Relaxed point defects in Zn5S4Se (P3m1)

Each is one defect in a periodic cell, named by the atoms that it adds and removes. Nearby atoms may have rearranged, and its site needn't be the most stable one. Unless it was free, the lattice is the bulk crystal's, which may come from another functional.

One S vacancy (S71Se18Zn90, charge +2), relaxed in r2SCAN+rVV10:
179
Lattice="11.4855 0 0 5.7427 9.9467 0 0 0 31.4515" pbc="T T T"
S 1.922 3.318 2.04
S 5.735 3.299 2.009
S 9.557 3.315 2.044
S 3.83 6.619 2.006
S 7.648 6.624 2.003
S 11.478 6.619 2.048
S 5.741 9.919 2.049
S 9.567 9.932 2.049
S 13.4 9.937 2.05
Zn 11.482 2.193 2.791
Zn 5.738 5.502 2.82
Zn 9.556 5.543 2.849
Zn 13.396 5.544 2.849
Zn 11.483 8.822 2.84
Zn 3.84 2.18 2.851
Zn 7.625 2.184 2.852
Zn 7.674 8.806 2.856
Zn 15.286 8.804 2.855
Se 3.829 2.235 5.25
Se 7.656 2.235 5.25
Se 11.486 2.237 5.203
Se 5.743 5.549 5.233
Se 9.572 5.554 5.248
Se 13.4 5.555 5.248
Se 11.487 8.866 5.247
Se 7.658 8.864 5.254
Se 15.312 8.862 5.252
Zn 3.834 0.029 6.198
Zn 7.657 0.029 6.198
Zn 11.485 0.036 6.187
Zn 5.745 3.349 6.196
Zn 9.575 3.346 6.187
Zn 13.4 3.348 6.187
Zn 7.655 6.656 6.198
Zn 11.488 6.664 6.199
Zn 15.321 6.656 6.199
S 1.908 3.306 8.481
S 5.74 3.313 8.489
S 9.573 3.306 8.481
S 3.828 6.625 8.491
S 7.655 6.625 8.491
S 11.485 6.625 8.491
S 5.74 9.944 8.481
S 9.57 9.942 8.491
S 13.397 9.942 8.491
Zn 3.823 2.201 9.259
Zn 7.653 2.201 9.259
Zn 11.481 2.197 9.263
Zn 5.739 5.515 9.266
Zn 9.569 5.509 9.258
Zn 13.396 5.509 9.258
Zn 7.652 8.832 9.259
Zn 11.482 8.83 9.264
Zn 15.31 8.831 9.259
Se 3.828 2.237 11.681
Se 7.656 2.236 11.682
Se 11.486 2.236 11.684
Se 5.742 5.549 11.687
Se 9.571 5.55 11.681
Se 13.4 5.55 11.681
Se 7.657 8.866 11.683
Se 11.485 8.866 11.685
Se 15.312 8.866 11.683
Zn 3.831 0.032 12.61
Zn 7.657 0.032 12.611
Zn 11.486 0.03 12.61
Zn 5.744 3.345 12.612
Zn 9.572 3.346 12.612
Zn 13.402 3.347 12.612
Zn 7.659 6.661 12.611
Zn 11.487 6.661 12.611
Zn 15.315 6.661 12.611
S 1.913 3.294 14.922
S 5.742 3.294 14.923
S 9.571 3.294 14.923
S 3.826 6.611 14.922
S 7.657 6.611 14.922
S 11.485 6.61 14.923
S 5.742 9.927 14.921
S 9.568 9.926 14.921
S 13.4 9.926 14.922
Zn 3.826 2.182 15.675
Zn 7.655 2.182 15.675
Zn 11.483 2.182 15.677
Zn 5.74 5.499 15.671
Zn 9.569 5.497 15.675
Zn 13.397 5.497 15.675
Zn 7.654 8.814 15.676
Zn 11.483 8.815 15.671
Zn 15.313 8.814 15.675
S 3.827 2.228 18.009
S 7.661 2.228 18.009
S 11.487 2.229 18.013
S 5.744 5.541 18.003
S 9.572 5.54 18.008
S 13.401 5.54 18.009
S 7.655 8.859 18.01
S 11.487 8.858 18.004
S 15.318 8.859 18.009
Zn 3.832 0.022 18.743
Zn 7.66 0.022 18.743
Zn 5.746 3.338 18.743
Zn 7.659 6.653 18.742
Zn 11.488 6.654 18.743
Zn 15.318 6.653 18.743
Zn 11.488 0.027 18.755
Zn 9.575 3.339 18.756
Zn 13.402 3.339 18.756
S 1.907 3.299 21.106
S 5.742 3.299 21.088
S 9.575 3.3 21.106
S 3.829 6.613 21.086
S 7.652 6.612 21.086
S 11.484 6.618 21.086
S 5.741 9.932 21.105
S 9.57 9.928 21.087
S 13.397 9.928 21.087
Zn 3.828 2.184 21.81
Zn 7.652 2.184 21.81
Zn 11.482 2.185 21.833
Zn 5.739 5.502 21.817
Zn 9.568 5.513 21.809
Zn 13.396 5.512 21.81
Zn 7.658 8.814 21.81
Zn 11.482 8.82 21.818
Zn 15.306 8.815 21.812
S 3.846 2.209 24.166
S 7.645 2.213 24.167
S 11.49 2.22 24.23
S 5.743 5.535 24.17
S 9.576 5.549 24.166
S 13.397 5.55 24.167
S 7.678 8.839 24.165
S 15.304 8.843 24.167
S 11.491 8.854 24.171
Zn 3.841 0.009 24.904
Zn 7.657 0.013 24.904
Zn 5.746 3.339 24.904
Zn 1.969 3.356 24.861
Zn 9.529 3.355 24.86
Zn 3.836 6.641 24.9
Zn 7.656 6.639 24.898
Zn 11.488 6.658 24.902
Zn 5.753 9.906 24.851
S 5.742 9.884 27.246
Zn 11.483 2.188 27.309
S 1.942 3.329 27.258
S 5.736 3.299 27.262
S 9.539 3.329 27.258
S 3.837 6.606 27.257
S 7.645 6.612 27.255
S 11.479 6.625 27.26
S 9.577 9.924 27.264
S 13.393 9.927 27.264
Zn 3.835 2.173 27.981
Zn 7.639 2.177 27.978
Zn 5.741 5.497 28.022
Zn 9.567 5.539 27.984
Zn 13.39 5.541 27.982
Zn 7.674 8.809 27.98
Zn 11.484 8.818 28.031
Zn 15.291 8.806 27.975
S 3.843 2.182 30.338
S 7.646 2.188 30.336
S 9.592 5.56 30.338
S 13.382 5.559 30.338
S 7.694 8.862 30.335
S 15.281 8.865 30.331
S 5.741 5.537 30.366
S 11.492 8.842 30.374
Zn 5.745 3.323 31.14
Zn 7.665 6.656 31.136
Zn 15.308 6.66 31.137
Zn 7.637 0.004 31.21
Zn 11.49 6.663 31.208
Zn 9.605 9.941 31.208
Zn 2.39 3.597 31.319
Zn 9.099 3.6 31.323
Zn 5.745 9.401 31.324

One S vacancy (S71Se18Zn90), relaxed in r2SCAN+rVV10:
179
Lattice="11.4855 0 0 5.7427 9.9467 0 0 0 31.4515" pbc="T T T"
S 5.721 3.342 2.025
S 11.477 6.647 2.028
S 3.784 0.007 2.078
S 7.654 0.011 2.057
S 11.477 0.013 2.058
S 9.573 3.326 2.062
S 13.366 3.325 2.066
S 7.641 6.686 2.079
S 15.302 6.673 2.062
Zn 3.81 2.228 2.796
Zn 7.63 2.23 2.782
Zn 5.727 5.544 2.803
Zn 9.555 5.544 2.785
Zn 13.388 5.541 2.796
Zn 11.463 8.855 2.783
Zn 11.466 2.191 2.874
Zn 7.609 8.875 2.941
Zn 15.318 8.875 2.873
Se 3.822 2.244 5.232
Se 7.637 2.248 5.214
Se 13.402 5.548 5.238
Se 5.748 5.571 5.241
Se 9.566 5.573 5.224
Se 11.44 8.869 5.223
Se 11.472 2.156 5.335
Se 15.352 8.92 5.334
Se 7.468 8.982 5.425
Zn 3.773 0.023 6.128
Zn 7.617 0.036 6.13
Zn 5.736 3.358 6.143
Zn 9.562 3.359 6.128
Zn 7.673 6.719 6.128
Zn 11.492 6.662 6.144
Zn 13.387 3.341 6.165
Zn 15.312 6.673 6.165
Zn 11.309 0.122 6.792
S 7.682 0.032 8.448
S 9.57 3.26 8.443
S 3.888 0.012 8.466
S 13.32 3.237 8.475
S 5.697 3.34 8.463
S 7.685 6.577 8.464
S 11.494 6.61 8.462
S 15.337 6.738 8.48
Zn 11.388 1.803 8.962
Zn 15.585 9.115 8.968
Zn 3.787 2.233 9.226
Zn 7.616 2.236 9.197
Zn 9.617 5.439 9.224
Zn 5.707 5.547 9.214
Zn 13.416 5.495 9.19
Zn 11.563 8.814 9.218
Zn 8.044 8.619 9.362
Se 11.499 2.16 11.496
Se 15.351 8.849 11.499
Se 7.643 2.213 11.644
Se 13.422 5.507 11.631
Se 3.842 2.204 11.662
Se 5.755 5.531 11.651
Se 9.598 5.504 11.655
Se 7.654 8.834 11.688
Se 11.504 8.821 11.654
Zn 9.617 3.266 12.52
Zn 13.375 3.287 12.53
Zn 15.323 6.665 12.53
Zn 13.453 9.933 12.525
Zn 11.429 0.03 12.57
Zn 5.746 3.332 12.589
Zn 7.685 6.602 12.584
Zn 11.518 6.611 12.568
Zn 9.602 9.945 12.58
S 1.903 3.283 14.858
S 5.74 3.288 14.899
S 9.586 3.277 14.852
S 3.829 6.619 14.862
S 7.666 6.604 14.896
S 11.484 6.604 14.884
S 5.744 9.921 14.876
S 9.573 9.916 14.892
S 13.412 9.918 14.856
Zn 3.817 2.18 15.641
Zn 7.665 2.178 15.632
Zn 5.737 5.5 15.64
Zn 9.576 5.478 15.642
Zn 13.4 5.494 15.627
Zn 11.494 8.813 15.639
Zn 11.485 2.179 15.657
Zn 7.655 8.81 15.655
Zn 15.312 8.814 15.653
S 3.828 2.212 17.975
S 7.658 2.21 17.97
S 11.488 2.211 17.987
S 5.742 5.529 17.972
S 9.573 5.521 17.975
S 13.408 5.527 17.966
S 7.659 8.841 17.986
S 11.492 8.842 17.973
S 15.313 8.841 17.983
Zn 5.746 3.324 18.745
Zn 11.493 6.634 18.742
Zn 3.836 0.009 18.75
Zn 7.66 0.012 18.755
Zn 11.488 0.007 18.756
Zn 9.571 3.32 18.754
Zn 13.406 3.329 18.753
Zn 3.832 6.637 18.757
Zn 7.66 6.634 18.752
S 1.911 3.293 21.085
S 5.742 3.288 21.081
S 9.571 3.291 21.086
S 3.827 6.607 21.09
S 7.657 6.607 21.086
S 11.486 6.605 21.079
S 5.742 9.923 21.087
S 9.571 9.923 21.084
S 13.397 9.924 21.088
Zn 3.824 2.181 21.856
Zn 7.655 2.182 21.859
Zn 11.482 2.18 21.859
Zn 5.741 5.493 21.854
Zn 9.57 5.496 21.856
Zn 13.396 5.496 21.859
Zn 7.655 8.812 21.856
Zn 11.482 8.809 21.856
Zn 15.311 8.813 21.857
S 3.83 2.223 24.19
S 7.656 2.224 24.192
S 11.485 2.222 24.191
S 5.744 5.537 24.187
S 9.573 5.538 24.189
S 13.399 5.538 24.193
S 7.658 8.852 24.188
S 11.486 8.852 24.19
S 15.313 8.852 24.189
Zn 3.832 0.019 24.959
Zn 7.659 0.019 24.96
Zn 11.488 0.017 24.956
Zn 5.745 3.336 24.967
Zn 9.574 3.335 24.962
Zn 13.402 3.333 24.961
Zn 7.66 6.648 24.959
Zn 15.318 6.648 24.96
Zn 11.487 6.65 24.966
S 1.915 3.302 27.294
S 5.741 3.31 27.3
S 9.568 3.304 27.295
S 3.824 6.62 27.293
S 7.656 6.619 27.292
S 11.485 6.623 27.299
S 5.74 9.933 27.29
S 9.567 9.934 27.292
S 13.399 9.933 27.293
Zn 3.827 2.19 28.065
Zn 7.653 2.19 28.063
Zn 11.483 2.19 28.061
Zn 5.739 5.516 28.068
Zn 9.568 5.509 28.066
Zn 13.397 5.505 28.065
Zn 7.652 8.822 28.065
Zn 11.481 8.828 28.067
Zn 15.31 8.822 28.066
S 3.821 2.227 30.398
S 7.659 2.233 30.395
S 11.484 2.237 30.395
S 9.561 5.549 30.4
S 13.403 5.544 30.397
S 5.744 5.557 30.402
S 7.655 8.869 30.399
S 11.481 8.872 30.401
S 15.315 8.866 30.399
Zn 5.741 3.344 31.147
Zn 11.486 6.658 31.148
Zn 3.823 0.026 31.191
Zn 7.661 0.028 31.174
Zn 11.487 0.032 31.177
Zn 9.574 3.343 31.178
Zn 13.398 3.341 31.182
Zn 7.657 6.673 31.19
Zn 15.314 6.664 31.179

One S vacancy (S71Se18Zn90, charge -2), relaxed in r2SCAN+rVV10:
179
Lattice="11.4855 0 0 5.7427 9.9467 0 0 0 31.4515" pbc="T T T"
S 11.481 0.051 2.043
S 5.742 3.322 2.037
S 1.95 3.36 2
S 9.532 3.359 2.001
S 11.479 6.652 2.044
S 7.634 6.695 2.064
S 15.327 6.683 2.059
S 9.544 9.943 2.068
S 13.408 9.941 2.064
Zn 3.824 2.207 2.836
Zn 7.653 2.205 2.837
Zn 11.482 2.299 2.764
Zn 5.738 5.53 2.834
Zn 9.542 5.555 2.822
Zn 13.41 5.553 2.822
Zn 11.473 8.856 2.865
Zn 15.346 8.883 2.93
Zn 7.605 8.889 2.962
Se 11.492 2.317 5.13
Se 3.834 2.233 5.246
Se 7.668 2.229 5.247
Se 5.745 5.556 5.242
Se 9.545 5.619 5.229
Se 13.426 5.604 5.232
Se 11.459 8.904 5.286
Se 7.492 8.983 5.387
Se 15.413 8.967 5.353
Zn 9.595 3.392 6.135
Zn 13.397 3.375 6.145
Zn 5.753 3.346 6.175
Zn 7.636 6.73 6.198
Zn 11.489 6.668 6.18
Zn 15.341 6.723 6.19
Zn 3.76 0.027 6.257
Zn 7.676 0.019 6.259
Zn 11.399 0.315 6.721
S 9.558 3.321 8.438
S 5.735 3.204 8.477
S 13.377 3.287 8.451
S 7.661 6.527 8.486
S 3.826 6.57 8.478
S 11.486 6.639 8.485
S 9.408 9.842 8.547
S 13.558 9.842 8.541
Zn 11.428 1.825 8.602
Zn 3.777 2.115 9.172
Zn 7.697 2.114 9.167
Zn 5.73 5.426 9.159
Zn 9.582 5.491 9.211
Zn 13.389 5.488 9.198
Zn 16.102 8.744 9.218
Zn 11.487 8.898 9.169
Zn 7.037 8.709 9.256
Se 11.489 2.121 11.425
Se 5.746 5.535 11.641
Se 3.838 2.219 11.652
Se 7.658 2.221 11.652
Se 9.58 5.506 11.675
Se 13.398 5.501 11.667
Se 7.679 8.851 11.711
Se 11.489 8.857 11.653
Se 15.318 8.853 11.663
Zn 7.67 0.01 12.548
Zn 9.664 3.247 12.475
Zn 13.322 3.241 12.474
Zn 5.748 3.34 12.548
Zn 11.491 6.649 12.539
Zn 15.315 6.655 12.54
Zn 3.842 0.018 12.571
Zn 11.488 0.022 12.577
Zn 7.664 6.645 12.555
S 1.904 3.285 14.859
S 5.743 3.296 14.897
S 9.582 3.286 14.86
S 3.831 6.606 14.896
S 7.654 6.602 14.908
S 11.487 6.615 14.895
S 5.744 9.932 14.924
S 9.578 9.926 14.919
S 13.397 9.922 14.904
Zn 3.821 2.189 15.622
Zn 7.661 2.184 15.617
Zn 11.484 2.19 15.642
Zn 5.739 5.497 15.636
Zn 9.572 5.491 15.612
Zn 13.398 5.491 15.61
Zn 7.656 8.812 15.626
Zn 11.486 8.815 15.644
Zn 15.312 8.813 15.625
S 3.826 2.226 17.986
S 7.664 2.224 17.983
S 11.488 2.224 17.999
S 5.745 5.534 17.995
S 9.573 5.531 17.981
S 13.405 5.532 17.979
S 11.49 8.849 18.002
S 7.661 8.851 17.993
S 15.314 8.851 17.992
Zn 3.833 0.021 18.739
Zn 7.662 0.022 18.741
Zn 11.49 0.015 18.74
Zn 5.748 3.329 18.737
Zn 9.575 3.336 18.747
Zn 13.404 3.337 18.748
Zn 7.664 6.646 18.737
Zn 11.491 6.638 18.733
Zn 15.316 6.648 18.739
S 1.914 3.296 21.095
S 5.743 3.291 21.088
S 9.571 3.295 21.095
S 3.827 6.609 21.09
S 7.659 6.609 21.088
S 11.486 6.606 21.085
S 5.742 9.925 21.091
S 9.571 9.927 21.09
S 13.4 9.927 21.091
Zn 5.741 5.496 21.846
Zn 7.655 8.812 21.848
Zn 11.483 8.811 21.845
Zn 15.312 8.813 21.849
Zn 3.827 2.182 21.852
Zn 7.655 2.183 21.853
Zn 11.484 2.182 21.852
Zn 9.57 5.499 21.852
Zn 13.398 5.5 21.853
S 3.833 2.217 24.189
S 7.659 2.217 24.189
S 11.488 2.22 24.189
S 5.746 5.532 24.183
S 9.574 5.535 24.188
S 13.402 5.535 24.19
S 7.659 8.848 24.185
S 11.489 8.847 24.182
S 15.317 8.847 24.185
Zn 3.835 0.01 24.954
Zn 7.662 0.01 24.954
Zn 11.49 0.014 24.955
Zn 5.748 3.331 24.96
Zn 9.575 3.331 24.96
Zn 13.406 3.33 24.959
Zn 3.836 6.644 24.957
Zn 7.66 6.645 24.957
Zn 11.49 6.646 24.96
S 1.915 3.297 27.284
S 5.743 3.297 27.286
S 9.572 3.299 27.285
S 3.831 6.613 27.283
S 7.656 6.614 27.282
S 11.486 6.615 27.285
S 5.743 9.925 27.281
S 9.571 9.925 27.28
S 13.4 9.925 27.28
Zn 3.826 2.181 28.065
Zn 7.656 2.181 28.064
Zn 11.484 2.182 28.064
Zn 5.742 5.502 28.071
Zn 9.569 5.505 28.066
Zn 13.399 5.503 28.066
Zn 7.656 8.816 28.072
Zn 11.484 8.818 28.073
Zn 15.311 8.815 28.071
S 3.835 2.227 30.379
S 7.654 2.228 30.378
S 11.488 2.229 30.376
S 5.744 5.552 30.389
S 9.568 5.561 30.38
S 13.402 5.561 30.379
S 7.66 8.864 30.389
S 11.485 8.868 30.391
S 15.311 8.865 30.388
Zn 3.828 0.028 31.207
Zn 7.661 0.029 31.204
Zn 11.488 0.024 31.195
Zn 5.746 3.347 31.181
Zn 9.571 3.35 31.151
Zn 13.409 3.352 31.151
Zn 7.658 6.666 31.206
Zn 11.487 6.664 31.187
Zn 15.318 6.666 31.202

One S vacancy (S71Se18Zn90, charge -1, atomic moments summing to 0.6 μB), relaxed in r2SCAN+rVV10:
179
Lattice="11.4855 0 0 5.7427 9.9467 0 0 0 31.4515" pbc="T T T"
S 5.733 3.329 2.031
S 9.555 3.345 2.044
S 13.39 3.34 2.045
S 11.475 6.656 2.044
S 3.796 0.005 2.078
S 7.668 0 2.076
S 11.483 0.031 2.055
S 7.637 6.689 2.076
S 15.312 6.681 2.07
Zn 3.816 2.222 2.819
Zn 7.642 2.218 2.818
Zn 11.466 2.234 2.843
Zn 5.73 5.535 2.814
Zn 13.395 5.549 2.809
Zn 9.547 5.554 2.813
Zn 11.469 8.861 2.84
Zn 15.345 8.879 2.922
Zn 7.611 8.882 2.951
Se 3.832 2.232 5.241
Se 7.658 2.232 5.24
Se 5.742 5.555 5.235
Se 9.549 5.598 5.236
Se 13.418 5.589 5.234
Se 11.486 2.226 5.262
Se 11.466 8.892 5.272
Se 7.498 8.973 5.407
Se 15.411 8.956 5.373
Zn 9.575 3.378 6.141
Zn 13.403 3.369 6.145
Zn 3.779 0.022 6.218
Zn 7.666 0.025 6.223
Zn 5.747 3.348 6.166
Zn 7.635 6.713 6.184
Zn 11.489 6.665 6.168
Zn 15.335 6.704 6.178
Zn 11.415 0.209 6.803
S 9.561 3.31 8.447
S 5.734 3.211 8.473
S 1.898 3.28 8.456
S 3.848 6.612 8.481
S 7.638 6.569 8.486
S 11.486 6.629 8.475
S 9.422 9.847 8.522
S 13.553 9.853 8.517
Zn 11.442 1.9 8.827
Zn 15.929 8.872 9.101
Zn 3.788 2.118 9.188
Zn 7.688 2.122 9.178
Zn 5.726 5.429 9.176
Zn 9.574 5.502 9.217
Zn 13.395 5.499 9.205
Zn 7.179 8.804 9.162
Zn 11.496 8.861 9.19
Se 11.495 2.141 11.449
Se 3.842 2.204 11.648
Se 7.66 2.202 11.643
Se 5.748 5.512 11.639
Se 7.644 8.848 11.631
Se 11.492 8.844 11.648
Se 15.356 8.847 11.584
Se 9.579 5.511 11.664
Se 13.405 5.512 11.654
Zn 9.639 3.26 12.492
Zn 13.354 3.267 12.49
Zn 7.658 6.648 12.544
Zn 15.326 6.656 12.532
Zn 9.565 9.94 12.547
Zn 13.439 9.93 12.527
Zn 11.488 0.023 12.585
Zn 5.754 3.316 12.567
Zn 11.494 6.637 12.55
S 1.904 3.285 14.847
S 9.584 3.285 14.848
S 5.745 3.288 14.892
S 3.832 6.612 14.873
S 7.656 6.608 14.881
S 11.489 6.611 14.883
S 5.745 9.93 14.905
S 9.57 9.92 14.882
S 13.407 9.918 14.87
Zn 3.818 2.182 15.621
Zn 7.667 2.178 15.619
Zn 11.485 2.189 15.646
Zn 5.74 5.498 15.63
Zn 9.571 5.492 15.615
Zn 13.401 5.493 15.615
Zn 7.658 8.811 15.637
Zn 11.486 8.817 15.628
Zn 15.312 8.813 15.637
S 3.826 2.216 17.971
S 7.668 2.215 17.969
S 11.49 2.217 17.987
S 5.747 5.529 17.977
S 9.574 5.525 17.967
S 13.408 5.526 17.968
S 7.662 8.844 17.983
S 11.492 8.847 17.976
S 15.318 8.845 17.982
Zn 0.007 0.01 18.747
Zn 3.836 0.013 18.741
Zn 7.664 0.014 18.743
Zn 5.749 3.321 18.731
Zn 9.576 3.329 18.748
Zn 13.406 3.33 18.749
Zn 3.834 6.64 18.742
Zn 7.665 6.638 18.74
Zn 11.492 6.636 18.729
S 1.916 3.296 21.089
S 5.743 3.292 21.077
S 9.571 3.295 21.089
S 3.83 6.608 21.084
S 7.658 6.608 21.083
S 11.487 6.607 21.074
S 5.743 9.924 21.089
S 9.573 9.925 21.083
S 13.398 9.925 21.085
Zn 3.828 2.182 21.853
Zn 7.654 2.183 21.853
Zn 11.484 2.182 21.854
Zn 5.742 5.494 21.851
Zn 9.571 5.5 21.853
Zn 13.398 5.501 21.854
Zn 7.657 8.812 21.852
Zn 11.483 8.809 21.851
Zn 15.31 8.812 21.852
S 3.833 2.225 24.189
S 7.659 2.225 24.189
S 11.488 2.227 24.189
S 5.746 5.538 24.188
S 9.576 5.54 24.189
S 13.4 5.541 24.19
S 7.661 8.855 24.188
S 11.489 8.853 24.187
S 15.316 8.854 24.188
Zn 3.835 0.02 24.957
Zn 7.661 0.02 24.958
Zn 11.49 0.021 24.955
Zn 5.748 3.337 24.966
Zn 9.575 3.337 24.962
Zn 13.406 3.337 24.961
Zn 7.662 6.651 24.958
Zn 11.49 6.653 24.966
Zn 15.319 6.65 24.959
S 1.914 3.303 27.292
S 5.743 3.305 27.298
S 9.573 3.304 27.293
S 3.828 6.621 27.291
S 7.657 6.622 27.289
S 11.485 6.623 27.298
S 5.742 9.935 27.286
S 9.568 9.931 27.289
S 13.403 9.932 27.289
Zn 3.826 2.186 28.068
Zn 7.657 2.187 28.067
Zn 11.484 2.19 28.069
Zn 5.741 5.512 28.07
Zn 9.568 5.51 28.069
Zn 13.399 5.508 28.069
Zn 7.652 8.823 28.072
Zn 11.484 8.828 28.071
Zn 15.314 8.823 28.072
S 3.827 2.229 30.394
S 7.659 2.23 30.393
S 11.487 2.234 30.395
S 5.745 5.557 30.397
S 9.567 5.555 30.396
S 13.404 5.554 30.395
S 7.661 8.867 30.399
S 11.486 8.871 30.398
S 15.31 8.866 30.399
Zn 3.83 0.028 31.201
Zn 7.66 0.029 31.201
Zn 11.488 0.027 31.187
Zn 5.745 3.347 31.163
Zn 9.574 3.347 31.175
Zn 13.402 3.348 31.176
Zn 7.659 6.669 31.201
Zn 11.488 6.664 31.174
Zn 15.318 6.666 31.197

One S vacancy (S71Se18Zn90, charge +1, atomic moments summing to 0.3 μB), relaxed in r2SCAN+rVV10:
179
Lattice="11.4855 0 0 5.7427 9.9467 0 0 0 31.4515" pbc="T T T"
S 0 -0.001 2.02
S 1.907 3.301 1.998
S 5.741 3.301 2.012
S 9.575 3.31 2.023
S 3.828 6.618 2.013
S 7.655 6.622 2.01
S 11.485 6.625 2.018
S 9.569 9.93 2.023
S 13.406 9.935 2.026
Zn 3.826 2.187 2.797
Zn 7.646 2.188 2.809
Zn 11.492 2.204 2.799
Zn 5.74 5.505 2.796
Zn 9.569 5.53 2.809
Zn 13.394 5.512 2.797
Zn 7.66 8.818 2.811
Zn 11.485 8.826 2.807
Zn 15.308 8.814 2.812
Se 3.829 2.238 5.225
Se 7.658 2.239 5.232
Se 11.485 2.239 5.223
Se 5.746 5.554 5.226
Se 9.571 5.553 5.233
Se 13.399 5.553 5.226
Se 7.658 8.869 5.234
Se 11.486 8.87 5.234
Se 15.315 8.87 5.235
Zn 3.831 0.035 6.174
Zn 7.659 0.035 6.176
Zn 11.489 0.036 6.172
Zn 9.574 3.349 6.173
Zn 13.403 3.349 6.17
Zn 5.744 3.35 6.172
Zn 7.658 6.664 6.176
Zn 11.487 6.665 6.174
Zn 15.317 6.662 6.171
S 5.739 3.313 8.477
S 9.57 3.314 8.478
S 13.396 3.313 8.475
S 3.826 6.628 8.477
S 7.653 6.629 8.481
S 11.484 6.629 8.479
S 9.569 9.946 8.479
S 13.398 9.945 8.481
S 17.225 9.945 8.476
Zn 3.823 2.203 9.24
Zn 7.652 2.204 9.24
Zn 11.481 2.202 9.24
Zn 5.737 5.517 9.241
Zn 9.567 5.518 9.24
Zn 13.395 5.517 9.24
Zn 7.652 8.835 9.24
Zn 11.481 8.834 9.241
Zn 15.309 8.832 9.24
Se 3.83 2.238 11.672
Se 7.657 2.237 11.672
Se 11.486 2.237 11.674
Se 5.742 5.552 11.673
Se 9.572 5.553 11.673
Se 13.401 5.552 11.673
Se 7.658 8.867 11.673
Se 11.486 8.868 11.674
Se 15.313 8.866 11.673
Zn 3.831 0.032 12.601
Zn 7.659 0.031 12.602
Zn 11.487 0.03 12.601
Zn 5.746 3.347 12.603
Zn 9.573 3.347 12.602
Zn 13.402 3.347 12.601
Zn 7.659 6.661 12.602
Zn 11.488 6.663 12.602
Zn 15.316 6.662 12.603
S 1.914 3.296 14.915
S 5.742 3.296 14.917
S 9.572 3.296 14.916
S 3.828 6.613 14.917
S 7.658 6.613 14.916
S 11.486 6.612 14.916
S 5.744 9.929 14.915
S 9.57 9.927 14.915
S 13.4 9.927 14.916
Zn 3.826 2.183 15.674
Zn 7.655 2.184 15.673
Zn 11.484 2.184 15.676
Zn 5.742 5.5 15.672
Zn 9.57 5.499 15.674
Zn 13.398 5.498 15.674
Zn 7.655 8.816 15.675
Zn 11.483 8.815 15.673
Zn 15.314 8.816 15.673
S 3.831 2.233 18.007
S 7.658 2.233 18.006
S 11.488 2.232 18.009
S 5.745 5.547 18.004
S 9.572 5.547 18.006
S 13.402 5.549 18.006
S 7.658 8.863 18.008
S 11.488 8.863 18.005
S 15.314 8.861 18.006
Zn 3.833 0.029 18.758
Zn 7.661 0.03 18.759
Zn 11.487 0.028 18.761
Zn 5.746 3.345 18.761
Zn 9.574 3.344 18.761
Zn 13.404 3.345 18.761
Zn 7.66 6.659 18.76
Zn 11.488 6.66 18.759
Zn 15.319 6.659 18.76
S 1.913 3.298 21.101
S 5.743 3.296 21.099
S 9.573 3.298 21.101
S 3.829 6.614 21.098
S 7.657 6.612 21.098
S 11.486 6.615 21.096
S 5.742 9.931 21.101
S 9.571 9.928 21.095
S 13.4 9.929 21.097
Zn 3.826 2.184 21.841
Zn 7.656 2.185 21.843
Zn 11.484 2.187 21.848
Zn 5.741 5.5 21.843
Zn 9.571 5.503 21.84
Zn 13.398 5.504 21.84
Zn 7.655 8.816 21.839
Zn 11.484 8.818 21.84
Zn 15.311 8.816 21.842
S 3.834 2.217 24.183
S 7.664 2.224 24.188
S 11.491 2.211 24.205
S 5.745 5.535 24.183
S 9.575 5.541 24.182
S 13.401 5.541 24.182
S 7.669 8.845 24.181
S 15.315 8.849 24.185
S 11.492 8.856 24.18
Zn 3.838 0.012 24.924
Zn 7.662 0.018 24.925
Zn 1.931 3.339 24.909
Zn 5.747 3.332 24.926
Zn 9.573 3.343 24.915
Zn 7.659 6.642 24.924
Zn 15.319 6.644 24.927
Zn 11.489 6.655 24.918
Zn 5.754 9.935 24.913
S 1.93 3.317 27.277
S 5.743 3.295 27.27
S 9.564 3.316 27.288
S 3.833 6.611 27.271
S 7.648 6.61 27.265
S 11.487 6.62 27.259
S 5.749 9.909 27.281
S 9.579 9.929 27.266
S 13.399 9.927 27.269
Zn 11.492 2.19 27.712
Zn 3.836 2.176 28.025
Zn 7.647 2.177 28.013
Zn 5.739 5.495 28.038
Zn 9.573 5.535 28.01
Zn 13.391 5.532 28.028
Zn 7.679 8.809 28.011
Zn 11.485 8.815 28.035
Zn 15.299 8.811 28.015
S 9.585 5.546 30.345
S 7.674 8.863 30.346
S 3.813 2.214 30.357
S 7.67 2.215 30.351
S 5.746 5.536 30.37
S 13.382 5.515 30.36
S 11.493 8.856 30.368
S 15.306 8.858 30.353
Zn 1.935 3.33 31.142
Zn 5.738 3.329 31.14
Zn 15.307 6.633 31.141
Zn 7.66 6.653 31.141
Zn 3.845 0.019 31.159
Zn 7.655 0.018 31.165
Zn 9.41 3.437 31.209
Zn 11.494 6.658 31.156
Zn 5.748 9.773 31.2
